Relaxed point defects in Al2Te3 (P21/c)

Each is one defect in a periodic cell, named by the atoms that it adds and removes. Nearby atoms may have rearranged, and its site needn't be the most stable one. Unless it was free, the lattice is the bulk crystal's, which may come from another functional.

Te in place of one Al atom (Al31Te49, charge +1), loosely relaxed in r2SCAN+rVV10:
80
Lattice="14.4102 0 0.0385 7.2051 -12.8949 0.0192 7.2248 0 -14.2924" pbc="T T T"
Te 15.205 -11.556 -13.218
Te 25.813 -9.587 -12.902
Te 18.788 -9.498 -12.926
Te 15.145 -7.503 -12.799
Te 22.332 -7.598 -12.644
Te 11.463 -1.047 -12.585
Te 22.297 -11.96 -12.356
Te 11.368 -5.297 -12.315
Te 15.034 -3.248 -12.307
Te 18.575 -5.304 -12.212
Te 22.223 -3.302 -12.055
Te 19.034 -0.857 -12.057
Al 17.598 -11.663 -12.025
Al 13.883 -9.643 -11.98
Al 21.078 -9.691 -11.577
Al 13.935 -5.471 -11.626
Al 24.822 -11.613 -11.511
Al 10.327 -7.61 -11.526
Al 17.497 -7.639 -11.501
Al 21.107 -5.56 -11.472
Te 14.623 -12.743 -10.527
Al 11.355 -1.227 -10.027
Al 14.96 -3.231 -9.761
Al 22.019 -12.082 -9.695
Al 11.314 -5.285 -9.631
Te 13.684 -10.321 -9.472
Al 18.478 -5.353 -9.535
Al 7.712 -3.353 -9.514
Al 18.54 -1.225 -9.515
Te 17.304 -11.852 -9.366
Te 20.695 -9.968 -9.05
Te 10.388 -7.615 -8.971
Te 13.872 -5.515 -8.954
Te 24.539 -11.806 -8.861
Te 17.333 -7.588 -8.947
Te 21.038 -5.668 -8.8
Te 13.628 -1.257 -8.602
Te 10.194 -3.148 -8.531
Te 17.271 -3.252 -8.437
Te 6.417 -1.413 -8.197
Te 15.103 -11.628 -5.62
Te 22.284 -11.644 -5.579
Te 11.506 -9.695 -5.648
Te 18.651 -9.72 -5.625
Te 7.771 -7.366 -5.268
Te 11.431 -5.358 -5.269
Te 18.675 -5.387 -5.27
Te 14.964 -7.34 -5.243
Te 7.826 -3.059 -5.151
Te 14.978 -3.089 -5.218
Te 4.142 -1.073 -5.167
Te 11.33 -1.057 -5.18
Al 10.331 -7.577 -4.576
Al 17.525 -7.577 -4.558
Al 13.901 -0.864 -4.516
Al 6.722 -0.827 -4.493
Al 10.256 -11.669 -4.385
Al 13.872 -9.622 -4.397
Al 21.028 -9.622 -4.405
Al 17.437 -11.682 -4.308
Al 11.395 -5.217 -2.716
Al 18.602 -5.207 -2.724
Al 14.987 -3.199 -2.672
Al 7.719 -7.264 -2.593
Al 14.92 -7.273 -2.563
Al 7.818 -3.153 -2.604
Al 4.117 -1.14 -2.493
Al 11.319 -1.143 -2.507
Te 6.584 -9.469 -1.899
Te 13.873 -9.51 -1.853
Te 10.28 -7.498 -1.905
Te 17.482 -7.472 -1.886
Te 10.27 -11.779 -1.837
Te 17.416 -11.837 -1.758
Te 6.68 -0.881 -1.813
Te 13.887 -0.925 -1.844
Te 6.536 -5.175 -1.463
Te 2.934 -3.265 -1.454
Te 13.747 -5.188 -1.422
Te 10.196 -3.253 -1.376

Te in place of one Al atom (Al31Te49, charge -1), relaxed in r2SCAN+rVV10:
80
Lattice="14.4102 0 0.0385 7.2051 -12.8949 0.0192 7.2248 0 -14.2924" pbc="T T T"
Te 18.684 -9.62 -12.819
Te 25.898 -9.601 -12.779
Te 15.103 -7.675 -12.797
Te 22.323 -7.698 -12.766
Te 11.405 -1.05 -12.479
Te 14.937 -11.958 -12.364
Te 22.129 -12.01 -12.368
Te 15.017 -3.36 -12.367
Te 18.665 -1.145 -12.371
Te 11.374 -5.389 -12.342
Te 18.593 -5.382 -12.329
Te 22.24 -3.393 -12.348
Al 24.738 -11.793 -11.807
Al 17.51 -11.735 -11.73
Al 13.938 -5.584 -11.657
Al 13.843 -9.67 -11.558
Al 21.057 -9.711 -11.57
Al 21.15 -5.608 -11.628
Al 10.259 -7.663 -11.493
Al 17.459 -7.651 -11.52
Al 11.393 -1.191 -9.926
Al 7.81 -3.246 -9.837
Al 15.001 -3.233 -9.817
Al 18.604 -1.236 -9.831
Al 14.919 -12.013 -9.664
Al 22.147 -12.029 -9.701
Al 11.322 -5.276 -9.665
Al 18.525 -5.285 -9.652
Te 17.508 -11.809 -9.058
Te 24.718 -11.818 -9.085
Te 13.839 -9.777 -9.012
Te 21.08 -9.794 -9.022
Te 17.385 -7.489 -8.975
Te 13.883 -5.503 -8.98
Te 21.086 -5.513 -8.953
Te 10.205 -7.479 -8.945
Te 10.188 -3.143 -8.583
Te 6.554 -1.261 -8.62
Te 13.732 -1.224 -8.617
Te 17.35 -3.188 -8.541
Te 18.864 -9.532 -5.968
Te 15.015 -11.749 -5.775
Te 11.434 -9.767 -5.688
Te 22.254 -11.647 -5.547
Te 14.977 -7.477 -5.391
Te 11.519 -5.431 -5.353
Te 18.588 -5.272 -5.366
Te 7.835 -7.271 -5.313
Te 7.772 -3.108 -5.278
Te 14.741 -2.992 -5.192
Te 4.042 -1.116 -5.23
Al 17.578 -7.579 -4.81
Te 11.166 -0.617 -4.764
Al 6.662 -0.843 -4.657
Al 13.886 -9.804 -4.551
Al 10.36 -7.619 -4.635
Al 21.034 -9.522 -4.486
Al 10.219 -11.714 -4.358
Al 13.81 -0.747 -4.335
Te 18.045 -11.06 -3.432
Al 11.48 -5.32 -2.81
Al 18.625 -5.272 -2.823
Al 14.949 -7.402 -2.736
Al 7.803 -3.194 -2.741
Al 14.978 -3.221 -2.662
Al 7.815 -7.222 -2.647
Al 4.102 -1.217 -2.576
Te 17.529 -7.592 -2.086
Al 11.334 -1.229 -2.119
Te 13.87 -9.599 -1.979
Te 6.733 -9.425 -1.955
Te 10.352 -7.56 -1.953
Te 6.658 -0.943 -1.939
Te 10.215 -11.904 -1.8
Te 13.943 -0.964 -1.669
Te 13.817 -5.311 -1.517
Te 6.54 -5.193 -1.523
Te 10.16 -3.473 -1.46
Te 2.955 -3.356 -1.509
Te 17.166 -12.309 -0.989

Te in place of one Al atom (Al31Te49, charge -3), relaxed in r2SCAN+rVV10:
80
Lattice="14.4102 0 0.0385 7.2051 -12.8949 0.0192 7.2248 0 -14.2924" pbc="T T T"
Al 24.676 -12.013 -13.257
Te 18.656 -9.655 -12.796
Te 25.889 -9.611 -12.773
Te 15.06 -7.716 -12.764
Te 22.309 -7.709 -12.752
Te 18.701 -1.233 -12.471
Te 22.131 -12.079 -12.397
Te 14.923 -11.994 -12.37
Te 11.355 -1.1 -12.395
Te 11.346 -5.442 -12.281
Te 18.602 -5.418 -12.343
Te 14.965 -3.4 -12.317
Te 22.27 -3.434 -12.285
Al 17.484 -11.76 -11.689
Al 21.068 -9.775 -11.617
Al 13.911 -5.626 -11.599
Al 21.143 -5.633 -11.584
Al 13.798 -9.735 -11.536
Al 10.225 -7.737 -11.451
Al 17.434 -7.666 -11.522
Al 18.555 -1.057 -9.92
Al 7.799 -3.245 -9.776
Al 14.982 -3.218 -9.767
Al 11.418 -1.178 -9.834
Al 14.936 -12.028 -9.668
Al 22.36 -12.007 -9.73
Al 18.494 -5.263 -9.669
Al 11.286 -5.288 -9.612
Te 21.086 -9.85 -9.082
Te 17.505 -11.791 -9.024
Te 13.899 -9.779 -8.989
Te 17.332 -7.451 -8.988
Te 24.777 -11.822 -8.896
Te 10.186 -7.505 -8.903
Te 13.854 -5.496 -8.926
Te 21.047 -5.514 -8.914
Te 17.393 -3.119 -8.619
Te 6.512 -1.233 -8.642
Te 13.79 -1.164 -8.617
Te 10.174 -3.15 -8.512
Te 18.955 -9.193 -6.023
Te 22.42 -11.545 -5.554
Te 11.523 -9.682 -5.643
Te 15.144 -11.688 -5.539
Te 18.725 -12.226 -5.337
Te 14.993 -7.414 -5.311
Te 7.884 -7.232 -5.225
Te 11.57 -5.485 -5.186
Te 18.446 -5.179 -5.241
Te 7.475 -3.184 -5.173
Te 14.981 -2.819 -5.248
Te 4.108 -1.019 -5.166
Te 10.993 -2.006 -4.697
Al 17.567 -7.53 -4.64
Al 13.641 -0.653 -4.574
Al 21.069 -9.521 -4.528
Al 10.381 -7.638 -4.49
Al 6.697 -0.789 -4.536
Al 13.91 -9.721 -4.448
Al 10.289 -11.617 -4.332
Al 14.897 -7.246 -2.662
Al 18.51 -5.177 -2.708
Al 14.95 -3.032 -2.717
Al 7.681 -7.278 -2.575
Al 11.357 -5.237 -2.648
Al 7.733 -3.213 -2.635
Al 4.121 -1.122 -2.521
Al 11.207 -1.226 -2.265
Te 6.522 -9.487 -1.995
Te 13.767 -9.415 -1.891
Te 17.447 -7.492 -1.949
Te 10.263 -11.793 -1.764
Te 10.232 -7.529 -1.823
Te 6.674 -0.923 -1.818
Te 13.821 -0.809 -1.84
Te 17.317 -11.886 -1.546
Te 13.776 -5.122 -1.504
Te 6.444 -5.213 -1.441
Te 2.888 -3.206 -1.439
Te 10.031 -3.425 -1.24

Te in place of one Al atom (Al31Te49, charge -2, atomic moments summing to 0.6 μB), loosely relaxed in r2SCAN+rVV10:
80
Lattice="14.4102 0 0.0385 7.2051 -12.8949 0.0192 7.2248 0 -14.2924" pbc="T T T"
Te 18.597 -9.764 -12.65
Te 25.812 -9.571 -12.724
Te 15.09 -7.688 -12.697
Te 22.274 -7.678 -12.723
Te 9.89 -0.834 -12.661
Te 12.488 -1.796 -12.545
Te 14.643 -11.836 -12.401
Te 22.044 -3.407 -12.395
Te 18.446 -1.1 -12.419
Te 22.145 -11.865 -12.346
Te 11.382 -5.443 -12.344
Te 18.516 -5.433 -12.278
Te 15.287 -3.512 -12.247
Al 24.699 -11.716 -11.679
Al 13.943 -5.625 -11.579
Al 21.061 -5.644 -11.604
Al 13.752 -9.622 -11.472
Al 20.899 -9.64 -11.513
Al 10.182 -7.648 -11.46
Al 17.497 -7.79 -11.443
Al 11.283 -1.076 -10.289
Al 7.78 -3.176 -9.885
Al 18.646 -1.162 -9.868
Al 15.151 -11.875 -9.829
Al 22.148 -11.971 -9.665
Al 11.292 -5.235 -9.677
Al 15.048 -3.172 -9.691
Al 18.505 -5.267 -9.62
Te 17.596 -11.903 -8.978
Te 24.74 -11.79 -9.011
Te 21.169 -9.703 -8.955
Te 13.912 -9.748 -8.934
Te 10.192 -7.431 -8.912
Te 17.395 -7.449 -8.883
Te 13.847 -5.434 -8.92
Te 21.079 -5.439 -8.939
Te 10.195 -3.043 -8.778
Te 13.708 -1.163 -8.668
Te 6.615 -1.111 -8.728
Te 17.438 -3.116 -8.507
Te 11.464 -9.666 -5.669
Te 18.672 -9.67 -5.673
Te 15.096 -11.602 -5.64
Te 22.3 -11.6 -5.586
Te 7.76 -7.328 -5.272
Te 14.967 -7.338 -5.26
Te 11.413 -5.341 -5.302
Te 18.643 -5.349 -5.264
Te 7.801 -3.025 -5.24
Te 15.013 -3.027 -5.204
Te 4.147 -1.008 -5.186
Te 11.358 -1.026 -5.21
Al 10.318 -7.555 -4.569
Al 17.529 -7.563 -4.561
Al 6.723 -0.797 -4.537
Al 13.917 -0.809 -4.505
Al 17.454 -11.643 -4.37
Al 13.839 -9.609 -4.418
Al 21.024 -9.592 -4.397
Al 10.244 -11.62 -4.336
Al 11.387 -5.199 -2.75
Al 18.601 -5.191 -2.715
Al 7.797 -3.136 -2.689
Al 15.011 -3.145 -2.652
Al 7.714 -7.252 -2.592
Al 14.907 -7.268 -2.584
Al 4.117 -1.071 -2.505
Al 11.336 -1.1 -2.537
Te 6.609 -9.462 -1.884
Te 13.799 -9.473 -1.867
Te 10.274 -7.466 -1.889
Te 17.47 -7.463 -1.882
Te 6.699 -0.853 -1.859
Te 10.213 -11.755 -1.788
Te 17.428 -11.784 -1.812
Te 13.894 -0.873 -1.816
Te 13.741 -5.165 -1.469
Te 6.553 -5.147 -1.466
Te 2.976 -3.226 -1.452
Te 10.173 -3.222 -1.452

Te in place of one Al atom (Al31Te49, atomic moments summing to 0.6 μB), relaxed in r2SCAN+rVV10:
80
Lattice="14.4102 0 0.0385 7.2051 -12.8949 0.0192 7.2248 0 -14.2924" pbc="T T T"
Te 18.694 -9.613 -12.819
Te 25.897 -9.607 -12.768
Te 15.097 -7.687 -12.804
Te 22.322 -7.698 -12.762
Te 11.419 -1.056 -12.494
Te 14.952 -11.956 -12.388
Te 15.016 -3.365 -12.378
Te 18.665 -1.096 -12.366
Te 22.138 -11.995 -12.343
Te 11.367 -5.38 -12.349
Te 18.588 -5.379 -12.329
Te 22.23 -3.382 -12.34
Al 24.731 -11.759 -11.727
Al 17.528 -11.738 -11.747
Al 13.932 -5.588 -11.67
Al 13.851 -9.681 -11.558
Al 21.053 -9.698 -11.552
Al 21.145 -5.604 -11.631
Al 10.257 -7.651 -11.499
Al 17.453 -7.649 -11.524
Al 11.398 -1.203 -9.94
Al 7.814 -3.253 -9.828
Al 14.998 -3.236 -9.829
Al 18.604 -1.218 -9.82
Al 14.938 -12.027 -9.706
Al 22.134 -12.03 -9.675
Al 11.323 -5.278 -9.672
Al 18.522 -5.284 -9.655
Te 17.516 -11.821 -9.074
Te 24.709 -11.816 -9.038
Te 13.85 -9.804 -9.01
Te 21.073 -9.79 -9.003
Te 10.211 -7.484 -8.951
Te 17.371 -7.483 -8.979
Te 13.884 -5.509 -8.993
Te 21.083 -5.516 -8.956
Te 17.349 -3.18 -8.552
Te 10.191 -3.147 -8.585
Te 6.565 -1.246 -8.62
Te 13.727 -1.237 -8.614
Te 18.792 -9.568 -5.988
Te 15.069 -11.71 -5.713
Te 11.462 -9.753 -5.723
Te 22.32 -11.655 -5.59
Te 14.981 -7.415 -5.39
Te 7.819 -7.275 -5.374
Te 18.614 -5.255 -5.384
Te 11.496 -5.42 -5.326
Te 7.853 -3.071 -5.261
Te 4.11 -1.097 -5.233
Te 14.683 -2.961 -5.144
Al 17.591 -7.549 -4.826
Al 10.344 -7.622 -4.661
Te 11.284 -0.597 -4.724
Al 13.871 -9.719 -4.553
Al 21.038 -9.531 -4.611
Al 6.707 -0.852 -4.593
Al 10.273 -11.694 -4.366
Al 13.923 -0.674 -4.251
Te 17.675 -11.061 -3.487
Al 11.444 -5.36 -2.78
Al 18.638 -5.262 -2.84
Al 14.96 -7.366 -2.727
Al 7.741 -7.307 -2.703
Al 7.824 -3.226 -2.724
Al 14.961 -3.231 -2.615
Al 4.103 -1.216 -2.571
Te 6.601 -9.527 -2.072
Te 17.531 -7.575 -2.094
Al 11.384 -1.281 -2.106
Te 13.91 -9.594 -1.985
Te 10.286 -7.625 -1.981
Te 6.664 -0.985 -1.889
Te 10.224 -11.895 -1.81
Te 13.973 -0.959 -1.591
Te 13.788 -5.325 -1.483
Te 6.551 -5.243 -1.545
Te 2.961 -3.363 -1.511
Te 10.165 -3.489 -1.415
Te 17.193 -12.32 -1.009

Te in place of one Al atom (Al31Te49, charge +3), loosely relaxed in r2SCAN+rVV10:
80
Lattice="14.4102 0 0.0385 7.2051 -12.8949 0.0192 7.2248 0 -14.2924" pbc="T T T"
Te 18.858 -9.41 -13.03
Te 25.802 -9.497 -12.837
Te 15.084 -7.712 -12.84
Te 22.285 -7.642 -12.763
Te 17.44 -11.77 -12.586
Te 14.34 -12.232 -12.508
Te 12.301 -1.766 -12.472
Te 22.251 -11.985 -12.375
Te 18.541 -5.346 -12.361
Te 18.955 -0.796 -12.399
Te 11.277 -5.415 -12.282
Te 22.255 -3.32 -12.301
Te 14.725 -3.23 -12.284
Al 24.747 -11.556 -11.636
Al 13.711 -9.679 -11.617
Al 21.12 -9.692 -11.552
Al 13.804 -5.716 -11.617
Al 21.125 -5.546 -11.632
Al 17.444 -7.637 -11.54
Al 10.175 -7.656 -11.417
Al 11.581 -1.466 -9.976
Al 14.842 -12.121 -9.845
Al 7.831 -3.275 -9.781
Al 18.693 -1.132 -9.764
Te 17.542 -11.986 -9.733
Al 22.16 -12.02 -9.682
Al 18.553 -5.356 -9.676
Al 11.289 -5.349 -9.587
Al 14.958 -3.241 -9.618
Te 13.956 -9.848 -9.083
Te 24.736 -11.771 -8.98
Te 20.991 -9.834 -9.022
Te 17.437 -7.572 -8.995
Te 13.896 -5.57 -8.952
Te 21.103 -5.548 -8.957
Te 10.203 -7.563 -8.874
Te 17.421 -3.175 -8.651
Te 10.205 -3.184 -8.519
Te 6.605 -1.248 -8.535
Te 13.769 -1.191 -8.496
Te 18.637 -9.725 -5.652
Te 15.096 -11.628 -5.597
Te 11.448 -9.7 -5.585
Te 22.285 -11.616 -5.531
Te 7.722 -7.334 -5.254
Te 18.608 -5.37 -5.293
Te 11.415 -5.343 -5.271
Te 14.928 -7.346 -5.232
Te 7.754 -3.056 -5.209
Te 15.013 -3.051 -5.208
Te 11.31 -1.059 -5.147
Te 4.109 -1.027 -5.097
Al 17.497 -7.585 -4.581
Al 10.284 -7.546 -4.573
Al 6.702 -0.82 -4.495
Al 13.885 -0.85 -4.496
Al 13.837 -9.621 -4.389
Al 20.992 -9.597 -4.385
Al 17.439 -11.664 -4.291
Al 10.212 -11.637 -4.285
Al 11.379 -5.204 -2.719
Al 18.585 -5.231 -2.742
Al 7.786 -3.173 -2.662
Al 14.997 -3.193 -2.66
Al 7.687 -7.276 -2.578
Al 14.923 -7.277 -2.557
Al 11.295 -1.131 -2.474
Al 4.132 -1.185 -2.432
Te 6.616 -9.508 -1.87
Te 10.251 -7.471 -1.897
Te 17.487 -7.501 -1.9
Te 13.896 -9.533 -1.837
Te 6.7 -0.884 -1.813
Te 13.868 -0.934 -1.823
Te 10.14 -11.895 -1.697
Te 17.417 -11.808 -1.734
Te 6.512 -5.174 -1.463
Te 13.735 -5.189 -1.443
Te 2.938 -3.306 -1.425
Te 10.139 -3.25 -1.394

Te in place of one Al atom (Al31Te49, charge +2, atomic moments summing to 0.6 μB), relaxed in r2SCAN+rVV10:
80
Lattice="14.4102 0 0.0385 7.2051 -12.8949 0.0192 7.2248 0 -14.2924" pbc="T T T"
Te 18.919 -9.314 -12.986
Te 25.819 -9.536 -12.82
Te 15.121 -7.692 -12.807
Te 22.329 -7.624 -12.738
Te 17.406 -11.927 -12.649
Te 14.385 -12.262 -12.549
Te 12.166 -1.626 -12.53
Te 22.219 -11.924 -12.351
Te 18.768 -0.919 -12.388
Te 11.317 -5.405 -12.289
Te 18.538 -5.318 -12.307
Te 22.247 -3.326 -12.304
Te 14.736 -3.212 -12.291
Al 13.773 -9.728 -11.672
Al 24.743 -11.614 -11.637
Al 13.85 -5.669 -11.618
Al 21.123 -5.545 -11.619
Al 21.108 -9.632 -11.511
Al 17.484 -7.643 -11.5
Al 10.22 -7.65 -11.423
Al 11.547 -1.405 -10.016
Al 14.83 -12.145 -9.905
Te 17.522 -11.936 -9.776
Al 7.822 -3.268 -9.789
Al 18.641 -1.162 -9.787
Al 22.156 -11.992 -9.666
Al 14.955 -3.214 -9.656
Al 11.308 -5.325 -9.598
Al 18.533 -5.323 -9.63
Te 13.939 -9.878 -9.128
Te 24.731 -11.782 -8.971
Te 21.029 -9.797 -8.972
Te 10.218 -7.534 -8.875
Te 17.427 -7.543 -8.95
Te 13.9 -5.539 -8.947
Te 21.093 -5.528 -8.938
Te 10.207 -3.153 -8.553
Te 17.385 -3.163 -8.589
Te 6.579 -1.251 -8.566
Te 13.74 -1.174 -8.523
Te 15.108 -11.643 -5.627
Te 11.456 -9.704 -5.607
Te 18.645 -9.729 -5.648
Te 22.291 -11.629 -5.527
Te 7.73 -7.346 -5.26
Te 14.939 -7.347 -5.255
Te 18.626 -5.374 -5.282
Te 11.416 -5.346 -5.284
Te 7.763 -3.058 -5.208
Te 15.013 -3.059 -5.209
Te 11.318 -1.064 -5.155
Te 4.121 -1.034 -5.111
Al 10.294 -7.553 -4.58
Al 17.504 -7.586 -4.584
Al 13.889 -0.861 -4.491
Al 6.713 -0.822 -4.501
Al 13.858 -9.629 -4.422
Al 21.001 -9.605 -4.383
Al 17.44 -11.672 -4.299
Al 10.229 -11.642 -4.3
Al 11.379 -5.217 -2.73
Al 18.583 -5.247 -2.731
Al 7.787 -3.18 -2.661
Al 14.99 -3.21 -2.661
Al 7.7 -7.28 -2.583
Al 14.912 -7.299 -2.576
Al 11.286 -1.146 -2.483
Al 4.13 -1.199 -2.443
Te 13.878 -9.55 -1.877
Te 6.617 -9.505 -1.871
Te 10.261 -7.489 -1.908
Te 17.476 -7.519 -1.906
Te 13.856 -0.955 -1.822
Te 6.696 -0.892 -1.818
Te 10.138 -11.911 -1.707
Te 17.405 -11.825 -1.744
Te 6.516 -5.184 -1.465
Te 13.732 -5.21 -1.448
Te 2.934 -3.316 -1.428
Te 10.141 -3.27 -1.4

One interstitial Te atom (Al32Te49, charge -2), loosely relaxed in r2SCAN+rVV10:
81
Lattice="14.4102 0 0.0385 7.2051 -12.8949 0.0192 7.2248 0 -14.2924" pbc="T T T"
Te 15.247 -11.223 -13.246
Te 25.884 -9.597 -12.746
Te 18.698 -9.514 -12.675
Te 22.313 -7.761 -12.668
Te 15.094 -7.528 -12.673
Te 17.928 -1.158 -12.651
Te 22.556 -3.788 -12.468
Te 11.335 -0.993 -12.513
Te 14.851 -3.291 -12.359
Te 21.993 -11.885 -12.342
Te 11.396 -5.415 -12.316
Te 18.594 -5.352 -12.282
Al 17.363 -11.677 -11.85
Al 24.594 -11.711 -11.804
Al 13.926 -9.7 -11.644
Al 21.157 -5.665 -11.577
Al 13.908 -5.519 -11.538
Al 20.994 -9.644 -11.407
Al 10.258 -7.654 -11.441
Al 17.429 -7.589 -11.406
Te 6.729 -0.767 -11.324
Al 18.756 -1.155 -10.117
Al 7.672 -2.922 -10.007
Al 11.365 -1.105 -9.96
Al 15.001 -3.138 -9.822
Al 22.187 -11.98 -9.681
Al 11.276 -5.166 -9.661
Al 18.518 -5.203 -9.614
Al 14.712 -12.255 -9.221
Te 17.355 -11.762 -9.174
Te 24.794 -11.815 -9.14
Te 13.885 -9.809 -9.088
Te 21.072 -5.259 -8.956
Te 21.149 -9.764 -8.865
Te 10.22 -7.393 -8.895
Te 17.41 -7.395 -8.853
Te 13.837 -5.351 -8.876
Te 10.069 -3.023 -8.69
Te 17.414 -3.009 -8.673
Te 13.707 -1.147 -8.624
Te 6.477 -1.297 -7.827
Te 11.507 -9.827 -5.68
Te 18.658 -9.806 -5.669
Te 22.331 -11.741 -5.555
Te 15.17 -11.669 -5.541
Te 14.976 -7.455 -5.257
Te 7.796 -7.435 -5.344
Te 11.482 -5.496 -5.336
Te 18.664 -5.466 -5.284
Te 7.907 -3.364 -5.182
Te 14.959 -3.166 -5.187
Te 4.01 -1.25 -5.143
Te 11.349 -1.123 -5.103
Al 6.69 -1.097 -5.002
Al 10.345 -7.693 -4.623
Al 17.539 -7.67 -4.572
Al 21.044 -9.679 -4.472
Al 13.852 -9.716 -4.373
Al 13.922 -0.929 -4.448
Al 10.299 -11.789 -4.341
Al 17.482 -11.723 -4.246
Al 11.415 -5.318 -2.786
Al 7.711 -7.333 -2.663
Al 18.623 -5.287 -2.732
Al 7.819 -3.27 -2.654
Al 14.925 -7.358 -2.581
Al 15.029 -3.269 -2.631
Al 4.195 -1.214 -2.505
Al 11.353 -1.212 -2.416
Te 6.552 -9.515 -1.98
Te 6.763 -0.965 -2.04
Te 10.267 -7.583 -1.948
Te 17.484 -7.557 -1.898
Te 10.367 -11.853 -1.799
Te 13.832 -9.559 -1.829
Te 13.936 -1.002 -1.771
Te 17.495 -11.871 -1.699
Te 6.548 -5.281 -1.46
Te 13.746 -5.283 -1.462
Te 10.205 -3.389 -1.435
Te 3 -3.337 -1.448

One interstitial Te atom (Al32Te49), loosely relaxed in r2SCAN+rVV10:
81
Lattice="14.4102 0 0.0385 7.2051 -12.8949 0.0192 7.2248 0 -14.2924" pbc="T T T"
Te 18.663 -9.507 -12.862
Te 22.268 -7.665 -12.76
Te 10.096 -0.972 -12.826
Te 25.79 -9.569 -12.747
Te 15.03 -7.652 -12.728
Te 12.699 -2.022 -12.544
Te 22.141 -11.897 -12.386
Te 14.694 -11.716 -12.428
Te 21.966 -3.418 -12.411
Te 18.566 -1.041 -12.425
Te 11.336 -5.429 -12.341
Te 18.508 -5.394 -12.287
Te 15.375 -3.498 -12.191
Al 17.29 -11.494 -11.868
Al 24.696 -11.716 -11.681
Al 21.048 -5.654 -11.595
Al 13.901 -5.572 -11.583
Al 21.012 -9.655 -11.54
Al 10.177 -7.651 -11.459
Al 13.668 -9.524 -11.443
Al 17.383 -7.643 -11.448
Al 11.45 -1.311 -10.341
Al 7.754 -3.218 -9.916
Al 18.6 -1.177 -9.868
Al 14.955 -11.959 -9.773
Al 22.123 -12.006 -9.694
Al 11.263 -5.263 -9.672
Al 18.52 -5.286 -9.606
Al 15.055 -3.217 -9.62
Te 17.597 -11.88 -9.273
Te 24.698 -11.801 -9.013
Te 21.051 -9.765 -8.998
Te 13.902 -9.76 -8.919
Te 10.175 -7.468 -8.913
Te 17.392 -7.491 -8.9
Te 13.821 -5.471 -8.921
Te 21.088 -5.48 -8.933
Te 10.165 -3.054 -8.775
Te 6.568 -1.18 -8.687
Te 13.698 -1.188 -8.636
Te 17.451 -3.141 -8.475
Te 11.44 -9.701 -5.701
Te 18.64 -9.735 -5.669
Te 15.097 -11.647 -5.646
Te 22.268 -11.628 -5.611
Te 7.727 -7.365 -5.297
Te 14.942 -7.368 -5.299
Te 11.39 -5.366 -5.341
Te 18.638 -5.407 -5.312
Te 7.771 -3.064 -5.259
Te 14.982 -3.058 -5.234
Te 11.327 -1.062 -5.189
Te 4.12 -1.042 -5.209
Al 10.291 -7.58 -4.62
Al 17.5 -7.604 -4.6
Al 6.692 -0.839 -4.555
Al 13.815 -9.635 -4.465
Al 13.897 -0.84 -4.521
Al 10.219 -11.652 -4.381
Al 21.004 -9.625 -4.41
Al 17.43 -11.682 -4.33
Al 11.366 -5.22 -2.79
Al 18.597 -5.25 -2.765
Al 7.776 -3.17 -2.709
Al 14.985 -3.192 -2.686
Al 7.689 -7.278 -2.62
Al 14.894 -7.294 -2.624
Al 4.092 -1.122 -2.53
Al 11.315 -1.132 -2.513
Te 6.591 -9.489 -1.899
Te 13.816 -9.518 -1.915
Te 10.253 -7.489 -1.942
Te 17.454 -7.508 -1.923
Te 6.671 -0.889 -1.88
Te 10.186 -11.795 -1.835
Te 17.406 -11.823 -1.775
Te 13.884 -0.918 -1.836
Te 6.528 -5.178 -1.486
Te 13.715 -5.206 -1.501
Te 2.956 -3.298 -1.515
Te 10.148 -3.264 -1.466

One interstitial Te atom (Al32Te49, charge +2), loosely relaxed in r2SCAN+rVV10:
81
Lattice="14.4102 0 0.0385 7.2051 -12.8949 0.0192 7.2248 0 -14.2924" pbc="T T T"
Te 15.261 -11.035 -13.298
Te 18.879 -9.509 -12.87
Te 25.838 -9.516 -12.856
Te 22.341 -7.64 -12.765
Te 15.153 -7.475 -12.791
Te 10.798 -1.051 -12.507
Te 22.33 -11.997 -12.389
Te 7.585 -0.746 -12.371
Te 11.457 -5.293 -12.326
Te 14.953 -3.11 -12.345
Te 18.917 -0.984 -12.303
Te 18.559 -5.313 -12.227
Te 22.477 -3.788 -11.975
Al 17.483 -11.44 -11.844
Al 13.816 -9.502 -11.727
Al 24.864 -11.605 -11.592
Al 21.207 -9.7 -11.565
Al 14.015 -5.407 -11.641
Al 17.502 -7.65 -11.499
Al 10.27 -7.546 -11.511
Al 20.998 -5.825 -11.398
Al 11.215 -1.188 -9.891
Al 14.852 -12.394 -9.841
Al 14.944 -3.157 -9.789
Al 22.124 -12.044 -9.71
Al 18.63 -1.261 -9.677
Al 11.384 -5.261 -9.639
Al 18.413 -5.355 -9.535
Al 7.822 -3.522 -9.445
Te 13.701 -10.156 -9.285
Te 17.345 -11.75 -9.196
Te 24.681 -11.865 -8.952
Te 21.053 -9.82 -9.03
Te 17.34 -7.619 -8.951
Te 10.21 -7.45 -8.964
Te 13.942 -5.475 -8.968
Te 20.944 -5.735 -8.738
Te 13.597 -1.173 -8.672
Te 17.291 -3.187 -8.5
Te 10.248 -3.177 -8.418
Te 6.534 -1.416 -8.419
Te 18.679 -9.671 -5.688
Te 11.518 -9.635 -5.718
Te 15.125 -11.588 -5.631
Te 22.332 -11.584 -5.632
Te 7.819 -7.288 -5.308
Te 14.994 -7.293 -5.285
Te 11.487 -5.321 -5.275
Te 18.693 -5.331 -5.305
Te 14.999 -3.02 -5.253
Te 7.859 -3.015 -5.179
Te 4.184 -1.024 -5.239
Te 11.358 -0.995 -5.178
Al 10.369 -7.534 -4.594
Al 17.553 -7.533 -4.603
Al 13.935 -0.787 -4.56
Al 21.063 -9.547 -4.487
Al 6.748 -0.788 -4.52
Al 10.305 -11.62 -4.439
Al 13.874 -9.563 -4.449
Al 17.469 -11.61 -4.329
Al 18.637 -5.176 -2.758
Al 11.421 -5.17 -2.725
Al 15.008 -3.135 -2.706
Al 7.742 -7.193 -2.638
Al 14.94 -7.215 -2.609
Al 7.844 -3.107 -2.632
Al 4.15 -1.1 -2.57
Al 11.342 -1.069 -2.508
Te 6.534 -9.368 -1.988
Te 10.337 -11.735 -1.891
Te 13.869 -9.444 -1.902
Te 10.293 -7.448 -1.916
Te 17.501 -7.432 -1.926
Te 13.928 -0.839 -1.884
Te 17.432 -11.761 -1.772
Te 6.698 -0.844 -1.838
Te 6.562 -5.122 -1.482
Te 2.967 -3.218 -1.512
Te 13.779 -5.127 -1.447
Te 10.218 -3.197 -1.401
